Relaxed structures from a DFT study of these cases:
- a 2-atom Ta cluster on bare MgO(100)
- a single Ta adatom on bare MgO(100)
- a 3-atom Ta cluster on bare MgO(100)
- a 4-atom Ta cluster on bare MgO(100)
- a 5-atom Ta cluster on bare MgO(100)
- a 6-atom Ta cluster on bare MgO(100)

They can include metastable forms and reference structures, such as a clean host or a free molecule. Learned potentials proposed many of the starting structures, and made any amorphous part.

A slab (Mg48O48Ta5, net moment 3 μB), relaxed in r2SCAN+rVV10 with the first 32 atoms held:
101
Lattice="11.8655 0 0 0 11.8655 0 0 0 22.7" pbc="T T F"
O 1.465 1.476 2
O 4.431 1.476 2
O 7.398 1.476 2
O 10.364 1.476 2
Mg 2.948 2.96 2.04
Mg 5.915 2.96 2.04
Mg 8.881 2.96 2.04
Mg 11.847 2.96 2.04
O 1.465 4.443 2
O 4.431 4.443 2
O 7.398 4.443 2
O 10.364 4.443 2
Mg 2.948 5.926 2.04
Mg 5.915 5.926 2.04
Mg 8.881 5.926 2.04
Mg 11.847 5.926 2.04
O 1.465 7.409 2
O 4.431 7.409 2
O 7.398 7.409 2
O 10.364 7.409 2
Mg 2.948 8.892 2.04
Mg 5.915 8.892 2.04
Mg 8.881 8.892 2.04
Mg 11.847 8.892 2.04
O 1.465 10.376 2
O 4.431 10.376 2
O 7.398 10.376 2
O 10.364 10.376 2
Mg 2.948 11.859 2.04
Mg 5.915 11.859 2.04
Mg 8.881 11.859 2.04
Mg 11.847 11.859 2.04
O 2.962 0.011 4.148
O 5.904 0.005 4.146
O 8.892 0.005 4.147
O 11.833 0.011 4.146
Mg 1.465 1.48 4.143
Mg 4.436 1.486 4.099
Mg 10.359 1.487 4.101
O 2.959 2.946 4.139
O 11.836 2.946 4.139
Mg 1.465 4.455 4.118
Mg 4.433 4.451 4.122
Mg 7.398 4.45 4.114
Mg 10.362 4.451 4.123
O 2.941 5.931 4.102
O 5.908 5.934 4.094
O 8.888 5.935 4.094
O 11.854 5.931 4.102
Mg 1.465 7.409 4.109
Mg 4.429 7.406 4.107
Mg 7.398 7.403 4.107
Mg 10.367 7.406 4.106
O 2.942 8.892 4.103
O 5.911 8.892 4.101
O 8.885 8.891 4.101
O 11.854 8.892 4.102
Mg 1.465 10.369 4.12
Mg 4.418 10.361 4.111
Mg 7.398 10.353 4.103
Mg 10.377 10.361 4.11
Mg 7.398 1.483 4.151
O 5.908 2.934 4.167
O 8.888 2.934 4.168
O 7.399 4.515 6.13
O 1.464 1.488 6.225
Mg 0.02 3.027 6.239
Mg 2.91 3.027 6.239
O 1.464 4.471 6.225
O 4.4 4.486 6.172
O 10.395 4.487 6.177
Mg 2.95 5.946 6.195
Mg 11.846 5.946 6.195
Mg 5.913 5.952 6.196
Mg 8.882 5.953 6.193
O 1.464 7.412 6.22
O 4.429 7.414 6.215
O 7.398 7.413 6.211
O 10.366 7.414 6.216
Mg 2.946 8.875 6.195
Mg 5.911 8.854 6.193
Mg 8.884 8.854 6.192
Mg 11.849 8.875 6.193
O 4.406 10.339 6.184
O 7.399 10.318 6.18
O 10.389 10.34 6.183
O 1.464 10.351 6.219
Mg 5.891 11.691 6.207
Mg 8.905 11.692 6.207
Mg 0.031 11.808 6.249
O 7.396 1.389 6.265
Mg 5.923 3.127 6.344
Mg 8.876 3.126 6.349
Mg 2.897 11.808 6.255
O 4.405 1.484 6.485
O 10.397 1.486 6.485
Ta 7.399 1.225 8.309
Ta 4.773 1.419 8.527
Ta 10.024 1.396 8.532
Ta 6.158 3.208 9.488
Ta 8.659 3.202 9.48

A slab (Mg48O48Ta5, net moment 1 μB), relaxed in r2SCAN+rVV10 with the first 32 atoms held:
101
Lattice="11.8655 0 0 0 11.8655 0 0 0 22.7" pbc="T T F"
O 1.465 1.476 2
O 4.431 1.476 2
O 7.398 1.476 2
O 10.364 1.476 2
Mg 2.948 2.96 2.04
Mg 5.915 2.96 2.04
Mg 8.881 2.96 2.04
Mg 11.847 2.96 2.04
O 1.465 4.443 2
O 4.431 4.443 2
O 7.398 4.443 2
O 10.364 4.443 2
Mg 2.948 5.926 2.04
Mg 5.915 5.926 2.04
Mg 8.881 5.926 2.04
Mg 11.847 5.926 2.04
O 1.465 7.409 2
O 4.431 7.409 2
O 7.398 7.409 2
O 10.364 7.409 2
Mg 2.948 8.892 2.04
Mg 5.915 8.892 2.04
Mg 8.881 8.892 2.04
Mg 11.847 8.892 2.04
O 1.465 10.376 2
O 4.431 10.376 2
O 7.398 10.376 2
O 10.364 10.376 2
Mg 2.948 11.859 2.04
Mg 5.915 11.859 2.04
Mg 8.881 11.859 2.04
Mg 11.847 11.859 2.04
Mg 1.438 1.453 4.142
Mg 4.437 1.468 4.058
Mg 10.352 1.474 4.141
O 2.953 2.942 4.144
O 5.894 2.943 4.139
O 8.883 2.954 4.136
Mg 7.415 4.45 4.122
Mg 1.456 4.453 4.109
Mg 4.46 4.468 4.103
Mg 10.356 4.453 4.118
O 0.003 5.914 4.129
O 2.947 5.916 4.114
O 5.926 5.938 4.097
O 8.877 5.937 4.098
Mg 1.462 7.407 4.119
Mg 4.443 7.423 4.105
Mg 7.404 7.416 4.107
Mg 10.365 7.407 4.116
O 2.957 8.888 4.107
O 5.916 8.902 4.109
O 8.871 8.888 4.101
O 11.848 8.876 4.099
Mg 1.462 10.358 4.119
Mg 4.434 10.375 4.133
Mg 7.397 10.374 4.123
Mg 10.351 10.36 4.107
O 8.873 11.863 4.131
O 11.832 11.854 4.127
O 2.967 0.017 4.165
O 5.89 0.019 4.154
Mg 7.406 1.482 4.151
O 11.859 2.961 4.174
Mg 3.018 3.039 6.138
O 10.34 4.511 6.141
O 1.41 1.379 6.208
O 7.371 1.482 6.237
Mg 5.978 3.032 6.246
O 4.482 4.494 6.151
O 7.406 4.477 6.226
Mg 8.883 5.948 6.194
Mg 3.011 5.989 6.185
Mg 5.937 5.954 6.191
O 1.475 7.393 6.219
O 4.448 7.429 6.215
O 7.4 7.417 6.219
O 10.36 7.414 6.224
Mg 2.946 8.87 6.206
Mg 5.921 8.891 6.202
Mg 8.881 8.88 6.198
Mg 11.842 8.861 6.201
O 1.463 10.303 6.18
O 10.337 10.316 6.161
O 4.45 10.371 6.223
O 7.387 10.36 6.23
Mg 11.8 11.698 6.24
Mg 8.844 11.803 6.247
O 10.299 1.452 6.321
Mg 8.857 3.014 6.315
Mg 11.723 3.061 6.317
Mg 11.819 5.966 6.266
Mg 2.938 11.716 6.314
Mg 5.953 11.828 6.268
O 1.554 4.487 6.373
O 4.451 1.55 6.621
Ta 1.306 1.511 8.264
Ta 10.562 1.353 8.514
Ta 1.847 3.915 8.498
Ta 3.811 1.938 8.575
Ta 11.386 3.349 9.352

A slab (Mg48O48Ta5, net moment 1 μB), relaxed in r2SCAN+rVV10 with the first 32 atoms held:
101
Lattice="11.8655 0 0 0 11.8655 0 0 0 22.7" pbc="T T F"
O 1.465 1.476 2
O 4.431 1.476 2
O 7.398 1.476 2
O 10.364 1.476 2
Mg 2.948 2.96 2.04
Mg 5.915 2.96 2.04
Mg 8.881 2.96 2.04
Mg 11.847 2.96 2.04
O 1.465 4.443 2
O 4.431 4.443 2
O 7.398 4.443 2
O 10.364 4.443 2
Mg 2.948 5.926 2.04
Mg 5.915 5.926 2.04
Mg 8.881 5.926 2.04
Mg 11.847 5.926 2.04
O 1.465 7.409 2
O 4.431 7.409 2
O 7.398 7.409 2
O 10.364 7.409 2
Mg 2.948 8.892 2.04
Mg 5.915 8.892 2.04
Mg 8.881 8.892 2.04
Mg 11.847 8.892 2.04
O 1.465 10.376 2
O 4.431 10.376 2
O 7.398 10.376 2
O 10.364 10.376 2
Mg 2.948 11.859 2.04
Mg 5.915 11.859 2.04
Mg 8.881 11.859 2.04
Mg 11.847 11.859 2.04
Mg 1.475 1.487 4.124
Mg 4.432 1.474 4.123
Mg 7.384 1.482 4.12
Mg 10.337 1.503 4.123
O 2.938 2.95 4.124
O 5.908 2.967 4.104
O 8.874 2.966 4.115
Mg 1.463 4.443 4.123
Mg 4.434 4.445 4.111
Mg 7.385 4.456 4.106
Mg 10.359 4.457 4.12
O 2.955 5.919 4.105
O 5.915 5.926 4.105
O 8.874 5.933 4.105
O 11.847 5.926 4.108
Mg 1.47 7.395 4.12
Mg 4.445 7.396 4.105
Mg 7.396 7.407 4.111
Mg 10.366 7.409 4.123
O 2.956 8.884 4.113
O 5.921 8.885 4.105
O 8.891 8.903 4.124
Mg 1.493 10.348 4.123
Mg 4.445 10.371 4.12
Mg 7.397 10.378 4.123
Mg 10.353 10.365 4.124
O 5.915 11.858 4.108
O 8.901 0.003 4.153
O 11.837 2.94 4.153
O 11.857 8.912 4.153
O 2.928 11.849 4.153
O 11.847 11.859 4.164
Mg 11.849 11.857 6.145
O 4.438 1.488 6.206
O 7.353 1.503 6.202
Mg 2.99 3.001 6.21
Mg 5.899 2.965 6.203
Mg 8.799 3.041 6.185
O 1.476 4.449 6.207
O 4.436 4.448 6.218
O 7.375 4.466 6.216
O 10.338 4.488 6.202
Mg 2.954 5.91 6.204
Mg 5.915 5.926 6.2
Mg 8.876 5.942 6.204
Mg 11.847 5.926 6.212
O 1.492 7.365 6.204
O 4.455 7.386 6.215
O 7.393 7.404 6.219
O 10.352 7.403 6.206
Mg 3.031 8.81 6.18
Mg 5.93 8.887 6.204
Mg 8.839 8.851 6.211
O 4.475 10.349 6.204
O 7.391 10.364 6.207
Mg 5.914 11.859 6.211
Mg 8.757 0.016 6.302
O 1.468 1.483 6.299
O 10.252 1.588 6.345
Mg 11.824 3.084 6.302
Mg 0.003 8.77 6.302
O 1.58 10.26 6.339
O 10.357 10.372 6.299
Mg 3.071 11.837 6.302
Ta 1.076 1.088 8.404
Ta 10.752 10.764 8.404
Ta 10.455 1.385 8.504
Ta 1.377 10.463 8.505
Ta 11.856 11.849 10.475

A slab (Mg48O48Ta5, net moment 1 μB), relaxed in r2SCAN+rVV10 with the first 32 atoms held:
101
Lattice="11.8655 0 0 0 11.8655 0 0 0 22.7" pbc="T T F"
O 1.465 1.476 2
O 4.431 1.476 2
O 7.398 1.476 2
O 10.364 1.476 2
Mg 2.948 2.96 2.04
Mg 5.915 2.96 2.04
Mg 8.881 2.96 2.04
Mg 11.847 2.96 2.04
O 1.465 4.443 2
O 4.431 4.443 2
O 7.398 4.443 2
O 10.364 4.443 2
Mg 2.948 5.926 2.04
Mg 5.915 5.926 2.04
Mg 8.881 5.926 2.04
Mg 11.847 5.926 2.04
O 1.465 7.409 2
O 4.431 7.409 2
O 7.398 7.409 2
O 10.364 7.409 2
Mg 2.948 8.892 2.04
Mg 5.915 8.892 2.04
Mg 8.881 8.892 2.04
Mg 11.847 8.892 2.04
O 1.465 10.376 2
O 4.431 10.376 2
O 7.398 10.376 2
O 10.364 10.376 2
Mg 2.948 11.859 2.04
Mg 5.915 11.859 2.04
Mg 8.881 11.859 2.04
Mg 11.847 11.859 2.04
O 2.968 0.013 4.092
Mg 1.472 1.484 4.116
Mg 4.436 1.482 4.109
Mg 7.394 1.476 4.112
Mg 10.371 1.472 4.125
O 8.874 2.949 4.106
O 2.953 2.969 4.108
O 5.912 2.957 4.107
O 11.849 2.961 4.11
Mg 1.465 4.44 4.127
Mg 4.431 4.439 4.112
Mg 7.381 4.427 4.104
Mg 10.36 4.427 4.119
O 2.933 5.938 4.131
O 5.904 5.919 4.106
O 8.875 5.92 4.114
Mg 1.475 7.406 4.114
Mg 4.426 7.416 4.125
Mg 7.382 7.405 4.119
Mg 10.349 7.394 4.14
O 2.939 8.883 4.127
O 5.916 8.894 4.11
Mg 1.496 10.407 4.097
Mg 4.439 10.382 4.115
Mg 7.395 10.376 4.127
Mg 10.362 10.385 4.114
O 8.893 11.843 4.131
O 11.838 11.849 4.128
O 5.924 11.863 4.108
O 11.846 5.949 4.167
O 8.904 8.891 4.167
O 11.834 8.879 4.168
O 1.535 10.445 6.106
Mg 2.978 0.022 6.191
Mg 5.915 -0.001 6.202
Mg 8.848 0.039 6.21
O 1.488 1.509 6.211
O 4.441 1.486 6.221
O 7.393 1.48 6.223
O 10.364 1.47 6.219
Mg 8.878 2.939 6.2
Mg 11.845 2.943 6.21
Mg 2.954 2.961 6.202
Mg 5.909 2.954 6.198
O 1.479 4.436 6.215
O 4.435 4.438 6.223
O 7.371 4.415 6.214
O 10.336 4.394 6.2
Mg 8.788 5.833 6.168
Mg 2.994 5.893 6.21
Mg 5.893 5.923 6.2
O 4.425 7.409 6.218
O 7.349 7.381 6.2
Mg 5.898 8.89 6.21
Mg 0.098 9.009 6.175
O 4.464 10.398 6.211
O 7.391 10.39 6.215
Mg 0.057 0.066 6.284
Mg 11.83 5.793 6.297
O 10.242 7.287 6.336
Mg 8.748 8.875 6.297
Mg 3.021 8.968 6.283
O 1.504 7.426 6.395
O 10.381 10.414 6.395
Ta 10.418 7.464 8.409
Ta 1.019 7.749 8.48
Ta 10.703 9.93 8.48
Ta 1.27 10.181 9.251
Ta 11.634 8.679 10.589

A slab (Mg48O48Ta5, net moment 1 μB), relaxed in PBEsol with the first 32 atoms held:
101
Lattice="11.8655 0 0 0 11.8655 0 0 0 22.7" pbc="T T F"
O 1.465 1.476 2
O 4.431 1.476 2
O 7.398 1.476 2
O 10.364 1.476 2
Mg 2.948 2.96 2.04
Mg 5.915 2.96 2.04
Mg 8.881 2.96 2.04
Mg 11.847 2.96 2.04
O 1.465 4.443 2
O 4.431 4.443 2
O 7.398 4.443 2
O 10.364 4.443 2
Mg 2.948 5.926 2.04
Mg 5.915 5.926 2.04
Mg 8.881 5.926 2.04
Mg 11.847 5.926 2.04
O 1.465 7.409 2
O 4.431 7.409 2
O 7.398 7.409 2
O 10.364 7.409 2
Mg 2.948 8.892 2.04
Mg 5.915 8.892 2.04
Mg 8.881 8.892 2.04
Mg 11.847 8.892 2.04
O 1.465 10.376 2
O 4.431 10.376 2
O 7.398 10.376 2
O 10.364 10.376 2
Mg 2.948 11.859 2.04
Mg 5.915 11.859 2.04
Mg 8.881 11.859 2.04
Mg 11.847 11.859 2.04
Mg 4.437 1.468 4.059
Mg 7.415 4.447 4.14
Mg 1.457 4.454 4.119
Mg 4.461 4.468 4.119
Mg 10.354 4.452 4.135
O 0.003 5.913 4.145
O 2.946 5.915 4.128
O 5.927 5.938 4.11
O 8.877 5.937 4.112
Mg 1.462 7.406 4.135
Mg 4.443 7.422 4.119
Mg 7.404 7.417 4.12
Mg 10.366 7.405 4.132
O 2.957 8.889 4.121
O 5.915 8.903 4.122
O 8.871 8.887 4.114
O 11.848 8.876 4.113
Mg 1.462 10.36 4.135
Mg 7.398 10.377 4.14
Mg 10.35 10.361 4.124
O 8.873 11.864 4.148
O 11.831 11.853 4.139
O 2.969 0.018 4.181
O 5.888 0.02 4.172
Mg 1.438 1.451 4.151
Mg 7.407 1.483 4.172
Mg 10.351 1.474 4.154
O 2.954 2.942 4.16
O 5.891 2.942 4.157
O 8.883 2.955 4.151
O 11.86 2.963 4.188
Mg 4.433 10.376 4.15
O 1.412 1.379 6.215
Mg 3.021 3.033 6.165
O 4.483 4.495 6.178
O 10.34 4.512 6.175
Mg 8.882 5.95 6.222
Mg 3.014 5.989 6.218
Mg 5.938 5.956 6.216
O 4.45 7.432 6.246
O 7.4 7.418 6.249
Mg 2.947 8.869 6.23
Mg 5.922 8.891 6.227
Mg 8.879 8.879 6.224
Mg 11.841 8.858 6.227
O 1.464 10.298 6.212
O 10.336 10.312 6.193
O 7.364 1.484 6.267
O 10.302 1.455 6.347
Mg 5.976 3.036 6.287
Mg 11.728 3.061 6.336
O 7.405 4.48 6.261
Mg 11.819 5.965 6.305
O 1.476 7.392 6.252
O 10.359 7.413 6.257
O 4.45 10.374 6.26
O 7.385 10.358 6.263
Mg 11.801 11.693 6.272
Mg 5.953 11.83 6.299
Mg 8.841 11.803 6.295
Mg 8.855 3.014 6.362
O 1.559 4.489 6.411
Mg 2.934 11.718 6.36
O 4.455 1.56 6.715
Ta 1.293 1.528 8.259
Ta 10.555 1.362 8.515
Ta 1.843 3.921 8.505
Ta 3.768 1.95 8.627
Ta 11.382 3.365 9.359

A slab (Mg48O48Ta5, net moment 1 μB), relaxed in rev-vdW-DF2 with the first 32 atoms held:
101
Lattice="11.8655 0 0 0 11.8655 0 0 0 22.7" pbc="T T F"
O 1.465 1.476 2
O 4.431 1.476 2
O 7.398 1.476 2
O 10.364 1.476 2
Mg 2.948 2.96 2.04
Mg 5.915 2.96 2.04
Mg 8.881 2.96 2.04
Mg 11.847 2.96 2.04
O 1.465 4.443 2
O 4.431 4.443 2
O 7.398 4.443 2
O 10.364 4.443 2
Mg 2.948 5.926 2.04
Mg 5.915 5.926 2.04
Mg 8.881 5.926 2.04
Mg 11.847 5.926 2.04
O 1.465 7.409 2
O 4.431 7.409 2
O 7.398 7.409 2
O 10.364 7.409 2
Mg 2.948 8.892 2.04
Mg 5.915 8.892 2.04
Mg 8.881 8.892 2.04
Mg 11.847 8.892 2.04
O 1.465 10.376 2
O 4.431 10.376 2
O 7.398 10.376 2
O 10.364 10.376 2
Mg 2.948 11.859 2.04
Mg 5.915 11.859 2.04
Mg 8.881 11.859 2.04
Mg 11.847 11.859 2.04
Mg 4.437 1.468 4.072
Mg 1.456 4.451 4.135
Mg 4.459 4.466 4.137
O 2.946 5.915 4.146
O 5.926 5.937 4.128
O 8.878 5.936 4.13
Mg 1.462 7.407 4.15
Mg 4.442 7.422 4.135
Mg 7.403 7.416 4.136
Mg 10.365 7.406 4.147
O 2.956 8.889 4.138
O 5.915 8.903 4.14
O 8.871 8.888 4.131
O 11.848 8.878 4.13
Mg 10.351 10.362 4.141
O 2.968 0.019 4.196
O 5.889 0.019 4.188
Mg 1.439 1.453 4.172
Mg 7.407 1.483 4.186
Mg 10.351 1.475 4.17
O 2.953 2.941 4.18
O 5.892 2.942 4.172
O 8.883 2.955 4.165
O 11.861 2.961 4.205
Mg 7.414 4.447 4.156
Mg 10.356 4.45 4.154
O 0.003 5.913 4.16
Mg 1.462 10.362 4.152
Mg 4.433 10.376 4.166
Mg 7.398 10.377 4.155
O 8.873 11.864 4.162
O 11.833 11.856 4.157
Mg 3.016 3.025 6.201
O 4.477 4.489 6.207
O 10.345 4.503 6.207
Mg 3.01 5.986 6.249
O 1.464 10.309 6.243
O 10.338 10.32 6.221
O 1.418 1.387 6.26
O 7.368 1.484 6.294
Mg 5.973 3.03 6.316
O 7.405 4.476 6.29
Mg 8.882 5.947 6.259
Mg 5.936 5.953 6.254
Mg 11.82 5.964 6.334
O 1.474 7.393 6.279
O 4.448 7.43 6.276
O 7.4 7.417 6.279
O 10.36 7.413 6.285
Mg 2.946 8.872 6.268
Mg 5.922 8.891 6.265
Mg 8.88 8.88 6.262
Mg 11.841 8.862 6.264
O 4.448 10.376 6.287
O 7.386 10.36 6.291
Mg 11.801 11.706 6.302
Mg 5.952 11.832 6.333
Mg 8.843 11.806 6.323
O 10.305 1.456 6.384
Mg 8.856 3.01 6.391
Mg 11.735 3.052 6.376
O 1.551 4.484 6.447
Mg 2.939 11.728 6.385
O 4.452 1.551 6.737
Ta 1.299 1.525 8.335
Ta 10.545 1.352 8.601
Ta 1.854 3.926 8.575
Ta 3.791 1.951 8.696
Ta 11.374 3.369 9.45

A slab (Mg48O48Ta5, net moment 1 μB), relaxed in PBEsol with the first 32 atoms held:
101
Lattice="11.8655 0 0 0 11.8655 0 0 0 22.7" pbc="T T F"
O 1.465 1.476 2
O 4.431 1.476 2
O 7.398 1.476 2
O 10.364 1.476 2
Mg 2.948 2.96 2.04
Mg 5.915 2.96 2.04
Mg 8.881 2.96 2.04
Mg 11.847 2.96 2.04
O 1.465 4.443 2
O 4.431 4.443 2
O 7.398 4.443 2
O 10.364 4.443 2
Mg 2.948 5.926 2.04
Mg 5.915 5.926 2.04
Mg 8.881 5.926 2.04
Mg 11.847 5.926 2.04
O 1.465 7.409 2
O 4.431 7.409 2
O 7.398 7.409 2
O 10.364 7.409 2
Mg 2.948 8.892 2.04
Mg 5.915 8.892 2.04
Mg 8.881 8.892 2.04
Mg 11.847 8.892 2.04
O 1.465 10.376 2
O 4.431 10.376 2
O 7.398 10.376 2
O 10.364 10.376 2
Mg 2.948 11.859 2.04
Mg 5.915 11.859 2.04
Mg 8.881 11.859 2.04
Mg 11.847 11.859 2.04
Mg 1.476 1.487 4.134
Mg 4.431 1.474 4.138
Mg 7.385 1.481 4.135
Mg 10.337 1.503 4.134
O 2.938 2.949 4.139
O 5.908 2.966 4.118
O 8.874 2.966 4.129
Mg 1.462 4.443 4.139
Mg 4.433 4.444 4.125
Mg 7.385 4.456 4.119
Mg 10.359 4.456 4.135
O 2.955 5.919 4.118
O 5.915 5.926 4.117
O 8.874 5.933 4.118
O 11.847 5.926 4.122
Mg 1.47 7.396 4.135
Mg 4.444 7.396 4.118
Mg 7.396 7.407 4.125
Mg 10.367 7.41 4.139
O 2.955 8.885 4.129
O 5.921 8.886 4.118
O 8.891 8.903 4.139
Mg 1.492 10.348 4.135
Mg 4.444 10.371 4.135
Mg 7.398 10.378 4.139
Mg 10.353 10.365 4.134
O 5.915 11.859 4.122
O 8.902 0.004 4.169
O 11.837 2.939 4.169
O 11.857 8.913 4.169
O 2.927 11.849 4.169
O 11.847 11.859 4.177
O 4.438 1.488 6.238
O 7.351 1.504 6.235
Mg 2.99 3.001 6.242
Mg 5.898 2.967 6.228
Mg 8.797 3.043 6.213
O 1.477 4.45 6.238
O 4.437 4.449 6.248
O 7.373 4.468 6.246
O 10.336 4.489 6.235
Mg 2.955 5.91 6.228
Mg 5.914 5.926 6.223
Mg 8.874 5.943 6.228
Mg 11.847 5.926 6.236
O 1.493 7.363 6.235
O 4.456 7.385 6.246
O 7.392 7.403 6.248
O 10.352 7.402 6.238
Mg 3.031 8.809 6.212
Mg 5.931 8.885 6.228
Mg 8.839 8.851 6.243
O 4.478 10.347 6.235
O 7.391 10.364 6.238
Mg 5.914 11.859 6.236
Mg 11.849 11.857 6.165
Mg 8.756 0.018 6.338
O 1.467 1.478 6.328
Mg 11.823 3.084 6.338
Mg 0.006 8.768 6.338
O 10.362 10.374 6.328
Mg 3.073 11.834 6.338
O 10.248 1.592 6.382
O 1.58 10.26 6.378
Ta 1.08 1.092 8.414
Ta 10.749 10.76 8.414
Ta 10.456 1.384 8.529
Ta 1.373 10.467 8.531
Ta 11.848 11.858 10.472

A slab (Mg48O48Ta5, net moment 1 μB), relaxed in rev-vdW-DF2 with the first 32 atoms held:
101
Lattice="11.8655 0 0 0 11.8655 0 0 0 22.7" pbc="T T F"
O 1.465 1.476 2
O 4.431 1.476 2
O 7.398 1.476 2
O 10.364 1.476 2
Mg 2.948 2.96 2.04
Mg 5.915 2.96 2.04
Mg 8.881 2.96 2.04
Mg 11.847 2.96 2.04
O 1.465 4.443 2
O 4.431 4.443 2
O 7.398 4.443 2
O 10.364 4.443 2
Mg 2.948 5.926 2.04
Mg 5.915 5.926 2.04
Mg 8.881 5.926 2.04
Mg 11.847 5.926 2.04
O 1.465 7.409 2
O 4.431 7.409 2
O 7.398 7.409 2
O 10.364 7.409 2
Mg 2.948 8.892 2.04
Mg 5.915 8.892 2.04
Mg 8.881 8.892 2.04
Mg 11.847 8.892 2.04
O 1.465 10.376 2
O 4.431 10.376 2
O 7.398 10.376 2
O 10.364 10.376 2
Mg 2.948 11.859 2.04
Mg 5.915 11.859 2.04
Mg 8.881 11.859 2.04
Mg 11.847 11.859 2.04
O 5.908 2.965 4.136
O 8.876 2.965 4.147
Mg 4.433 4.445 4.14
Mg 7.386 4.455 4.135
O 2.954 5.92 4.136
O 5.915 5.926 4.135
O 8.875 5.932 4.136
O 11.847 5.926 4.138
Mg 4.444 7.397 4.134
Mg 7.396 7.407 4.14
O 2.954 8.887 4.147
O 5.921 8.886 4.135
Mg 4.444 10.371 4.15
O 5.915 11.859 4.138
O 8.901 0.003 4.186
Mg 1.475 1.486 4.152
Mg 4.431 1.474 4.154
Mg 7.385 1.481 4.15
Mg 10.339 1.501 4.151
O 2.938 2.949 4.156
O 11.837 2.939 4.186
Mg 1.462 4.443 4.154
Mg 10.36 4.456 4.151
Mg 1.469 7.396 4.15
Mg 10.367 7.409 4.154
O 8.891 8.903 4.156
O 11.857 8.912 4.185
Mg 1.49 10.35 4.152
Mg 7.398 10.378 4.154
Mg 10.354 10.366 4.152
O 2.928 11.849 4.186
O 11.847 11.859 4.204
Mg 8.801 3.039 6.244
Mg 3.027 8.813 6.242
Mg 11.849 11.857 6.209
O 4.436 1.487 6.267
O 7.356 1.502 6.263
Mg 2.989 3 6.273
Mg 5.899 2.965 6.266
O 1.475 4.447 6.267
O 4.436 4.448 6.277
O 7.375 4.466 6.275
O 10.338 4.484 6.263
Mg 2.954 5.911 6.266
Mg 5.914 5.926 6.261
Mg 8.875 5.942 6.266
Mg 11.847 5.926 6.272
O 1.491 7.367 6.263
O 4.454 7.387 6.275
O 7.392 7.404 6.277
O 10.354 7.405 6.267
Mg 5.93 8.887 6.266
Mg 8.84 8.852 6.273
O 4.473 10.35 6.263
O 7.393 10.365 6.267
Mg 5.914 11.859 6.272
Mg 8.761 0.016 6.367
O 1.465 1.476 6.365
O 10.258 1.583 6.417
Mg 11.825 3.08 6.367
Mg 0.005 8.773 6.367
O 1.57 10.27 6.412
O 10.364 10.376 6.365
Mg 3.068 11.836 6.367
Ta 1.086 1.097 8.485
Ta 10.743 10.754 8.484
Ta 10.449 1.391 8.602
Ta 1.381 10.46 8.605
Ta 11.849 11.857 10.557

A slab (Mg48O48Ta6), relaxed in r2SCAN+rVV10 with the first 32 atoms held:
102
Lattice="11.8655 0 0 0 11.8655 0 0 0 22.7" pbc="T T F"
O 1.465 1.476 2
O 4.431 1.476 2
O 7.398 1.476 2
O 10.364 1.476 2
Mg 2.948 2.96 2.04
Mg 5.915 2.96 2.04
Mg 8.881 2.96 2.04
Mg 11.847 2.96 2.04
O 1.465 4.443 2
O 4.431 4.443 2
O 7.398 4.443 2
O 10.364 4.443 2
Mg 2.948 5.926 2.04
Mg 5.915 5.926 2.04
Mg 8.881 5.926 2.04
Mg 11.847 5.926 2.04
O 1.465 7.409 2
O 4.431 7.409 2
O 7.398 7.409 2
O 10.364 7.409 2
Mg 2.948 8.892 2.04
Mg 5.915 8.892 2.04
Mg 8.881 8.892 2.04
Mg 11.847 8.892 2.04
O 1.465 10.376 2
O 4.431 10.376 2
O 7.398 10.376 2
O 10.364 10.376 2
Mg 2.948 11.859 2.04
Mg 5.915 11.859 2.04
Mg 8.881 11.859 2.04
Mg 11.847 11.859 2.04
O 5.925 0.001 4.134
O 8.878 0.002 4.122
Mg 1.458 1.47 4.109
Mg 4.415 1.457 4.104
Mg 7.4 1.467 4.123
Mg 10.372 1.472 4.11
O 2.953 2.972 4.126
O 8.865 2.955 4.148
O 11.846 2.958 4.103
Mg 1.46 4.437 4.117
Mg 4.426 4.449 4.139
Mg 7.403 4.437 4.139
Mg 10.369 4.448 4.117
O 2.964 5.93 4.148
O 8.876 5.914 4.126
O 11.849 5.928 4.103
Mg 1.457 7.414 4.11
Mg 4.429 7.419 4.123
Mg 7.414 7.428 4.105
Mg 10.37 7.416 4.109
O 2.951 8.883 4.122
O 5.904 8.885 4.133
O 8.894 8.907 4.095
O 11.848 8.897 4.1
Mg 1.458 10.377 4.101
Mg 4.435 10.371 4.128
Mg 7.394 10.381 4.128
Mg 10.371 10.374 4.102
O 2.935 11.844 4.095
O 11.846 11.854 4.1
O 5.921 2.967 4.181
O 5.908 5.919 4.181
O 4.364 1.426 6.129
O 7.465 7.459 6.129
O 1.444 1.457 6.213
O 10.399 1.461 6.187
Mg 2.877 2.888 6.238
Mg 9.015 2.952 6.247
Mg 11.857 2.956 6.197
O 1.44 4.425 6.205
O 10.389 4.46 6.205
Mg 2.814 5.933 6.247
Mg 11.837 5.93 6.198
Mg 8.952 5.998 6.239
O 1.43 7.425 6.187
O 10.385 7.429 6.213
Mg 2.886 8.942 6.201
Mg 8.902 8.907 6.188
Mg 11.842 8.896 6.19
O 1.448 10.383 6.214
O 4.411 10.361 6.223
O 7.418 10.391 6.223
O 10.381 10.368 6.214
Mg 2.927 11.844 6.188
Mg 8.942 11.809 6.201
Mg 11.853 11.855 6.19
O 7.434 1.423 6.338
Mg 5.803 2.82 6.27
O 7.455 4.43 6.325
O 4.374 4.456 6.325
Mg 6.027 6.065 6.27
O 4.394 7.463 6.338
Mg 5.978 8.942 6.289
Mg 5.851 11.81 6.289
Ta 7.19 4.25 8.388
Ta 4.639 4.636 8.387
Ta 7.47 1.613 8.479
Ta 4.359 7.272 8.479
Ta 5.426 2.328 9.273
Ta 6.404 6.557 9.274
